Relaxed crystal structures

KSc(SO4)2 (P-3), relaxed in r2SCAN+rVV10:
{"group": "P-3", "cell": {"a": 4.964, "c": 7.684}, "sites": [["K", "1a", 0, 0, 0], ["Sc", "1b", 0, 0, 0.5], ["S", "2d", "1/3", "2/3", 0.2676], ["O", "2d", "1/3", "2/3", 0.0796], ["O", "6g", 0.2861, 0.3653, 0.3357]]}

LiSc(SO4)2 (R3), relaxed in r2SCAN+rVV10:
{"group": "R3", "cell": {"a": 4.973, "c": 23.269}, "sites": [["Sc", "3a", 0, 0, 0], ["Li", "3a", 0, 0, 0.1243], ["S", "3a", 0, 0, 0.7519], ["S", "3a", 0, 0, 0.2636], ["O", "3a", 0, 0, 0.8135], ["O", "3a", 0, 0, 0.202], ["O", "9b", 0.3066, 0.3757, 0.9534], ["O", "9b", 0.7461, 0.6461, 0.0625]]}

NaSc(SO4)2 (R3), relaxed in r2SCAN+rVV10:
{"group": "R3", "cell": {"a": 4.931, "c": 26.028}, "sites": [["Sc", "3a", 0, 0, 0], ["Na", "3a", 0, 0, 0.1309], ["S", "3a", 0, 0, 0.7399], ["S", "3a", 0, 0, 0.2695], ["O", "3a", 0, 0, 0.7957], ["O", "3a", 0, 0, 0.2144], ["O", "9b", 0.3084, 0.3739, 0.957], ["O", "9b", 0.7234, 0.6413, 0.0539]]}

LiSc(SO4)2 (P-4), relaxed in r2SCAN+rVV10:
{"group": "P-4", "cell": {"a": 5.144, "c": 7.368}, "sites": [["Sc", "1a", 0, 0, 0], ["Li", "1d", 0.5, 0.5, 0.5], ["S", "2g", 0, 0.5, 0.2672], ["O", "4h", 0.1234, 0.3016, 0.1411], ["O", "4h", 0.2028, 0.6266, 0.3698]]}

NaSc(SO4)2 (P3), relaxed in r2SCAN+rVV10:
{"group": "P3", "cell": {"a": 4.887, "c": 8.463}, "sites": [["Sc", "1a", 0, 0, 0], ["Na", "1b", "1/3", "2/3", 0.3738], ["S", "1c", "2/3", "1/3", 0.2184], ["S", "1b", "1/3", "2/3", 0.8001], ["O", "1c", "2/3", "1/3", 0.3897], ["O", "1b", "1/3", "2/3", 0.6308], ["O", "3d", 0.308, 0.3712, 0.8644], ["O", "3d", 0.6874, 0.6301, 0.1584]]}

RbSc(SO4)2 (C2/m), relaxed in r2SCAN+rVV10:
{"group": "C2/m", "cell": {"a": 8.407, "b": 5.308, "c": 8.155, "beta": 95.38}, "sites": [["Rb", "2c", 0, 0, 0.5], ["Sc", "2a", 0, 0, 0], ["S", "4i", 0.3733, 0, 0.2044], ["O", "4i", 0.2402, 0, 0.0719], ["O", "4i", 0.3198, 0, 0.368], ["O", "8j", 0.4733, 0.2267, 0.1808]]}
